Relaxed structures: Cu5Zn8 with Ni on 5 of 10 Cu sites and In on 5 of 16 Zn sites

The cell and atoms relaxed within their starting symmetry. The learned potential PET-MAD chose the sites of any additives.

The crystal (Cu5In5Ni5Zn11), relaxed in r2SCAN:
{"group": "Cm", "cell": {"a": 9.029, "b": 12.601, "c": 7.808, "beta": 124.85}, "sites": [["Cu", "2a", 0.1443, 0.5, 0.0026], ["Cu", "4b", 0.1686, 0.1844, 0.3362], ["Cu", "4b", 0.3257, 0.3161, 0.6612], ["In", "2a", 0.1391, 0.5, 0.3785], ["In", "4b", 0.0088, 0.3614, 0.642], ["In", "4b", 0.3912, 0.3556, 0.3725], ["Ni", "2a", 0.3271, 0, 0.3347], ["Ni", "2a", 0.3485, 0, 0.9915], ["Ni", "2a", 0.4987, 0.5, 0.6653], ["Ni", "4b", 0.3307, 0.3311, 0.9989], ["Zn", "2a", 0.0028, 0, 0.2039], ["Zn", "2a", 0.2468, 0, 0.6072], ["Zn", "2a", 0.3007, 0.5, 0.8043], ["Zn", "4b", 0.051, 0.3071, 0.0088], ["Zn", "4b", 0.0984, 0.1025, 0.9947], ["Zn", "4b", 0.2084, 0.1653, 0.7754], ["Zn", "4b", 0.4133, 0.168, 0.2163]]}
